Relaxed structures: I41/amd Sn(100) on P-3m1 PtSe2(0001)

2 cells of Sn(100) on 3 of PtSe2(0001), with [01-1] along [1-100]; the film is strained by +1.4% and −4.1% in the plane and +1.8% along its normal. The learned potential PET-MAD placed the film on the substrate, for up to three pairs of terminations. DFT then relaxed up to 6 Å on each side of the interface, with the rest of the substrate held and the rest of the film rigid, and the same atoms of each slab alone.

The interface (Pt9Se18Sn16), relaxed in r2SCAN+rVV10:
43
Lattice="0 6.461 0 -5.5954 -3.2305 0 0 0 38.4" pbc="T T F"
Se -5.59 1.076 6.672
Se -1.86 1.076 6.672
Se -3.725 4.306 6.672
Pt -3.725 -0.001 7.977
Pt -5.59 3.23 7.977
Pt -1.86 3.23 7.977
Se -5.593 -1.078 9.263
Se -3.728 2.153 9.263
Se -1.863 5.383 9.263
Se -3.73 -2.154 11.963
Se -1.865 1.077 11.963
Se 0 4.307 11.963
Pt -3.73 0 13.266
Pt 0 0 13.266
Pt -1.865 3.231 13.266
Se -1.865 -1.077 14.569
Se -3.73 2.154 14.569
Se 0 2.154 14.569
Se -1.856 1.072 17.205
Se -3.724 4.299 17.206
Se -0.001 4.306 17.207
Pt -3.724 -0.007 18.489
Pt -5.591 3.227 18.504
Pt -1.861 3.225 18.504
Se -0.002 2.145 19.824
Se -3.726 2.156 19.822
Se -1.852 5.373 19.825
Sn -0.769 1.474 22.767
Sn -3.561 3.051 22.765
Sn -0.852 4.753 22.763
Sn -3.666 -0.113 22.888
Sn -3.655 -0.186 25.841
Sn -0.887 1.452 25.821
Sn -3.583 3.152 25.825
Sn -0.76 4.75 25.805
Sn -3.491 -0.056 28.845
Sn -0.693 1.559 28.845
Sn -3.745 3.026 28.837
Sn -0.947 4.642 28.837
Sn -3.696 -0.166 31.826
Sn -0.898 1.449 31.826
Sn -3.542 3.158 31.817
Sn -0.744 4.773 31.817

The strained slab of I41/amd Sn(100) alone (Sn16), relaxed in r2SCAN+rVV10:
16
Lattice="0 6.461 0 -5.5954 -3.2305 0 0 0 22.4" pbc="T T F"
Sn -3.57 -0.094 6.72
Sn -0.769 1.513 6.719
Sn -3.643 3.079 6.714
Sn -0.846 4.688 6.714
Sn -3.665 -0.181 9.685
Sn -0.869 1.436 9.685
Sn -3.547 3.158 9.68
Sn -0.749 4.773 9.68
Sn -3.482 -0.057 12.687
Sn -0.684 1.558 12.687
Sn -3.735 3.026 12.678
Sn -0.937 4.641 12.678
Sn -3.687 -0.167 15.668
Sn -0.889 1.448 15.668
Sn -3.532 3.157 15.658
Sn -0.734 4.772 15.658
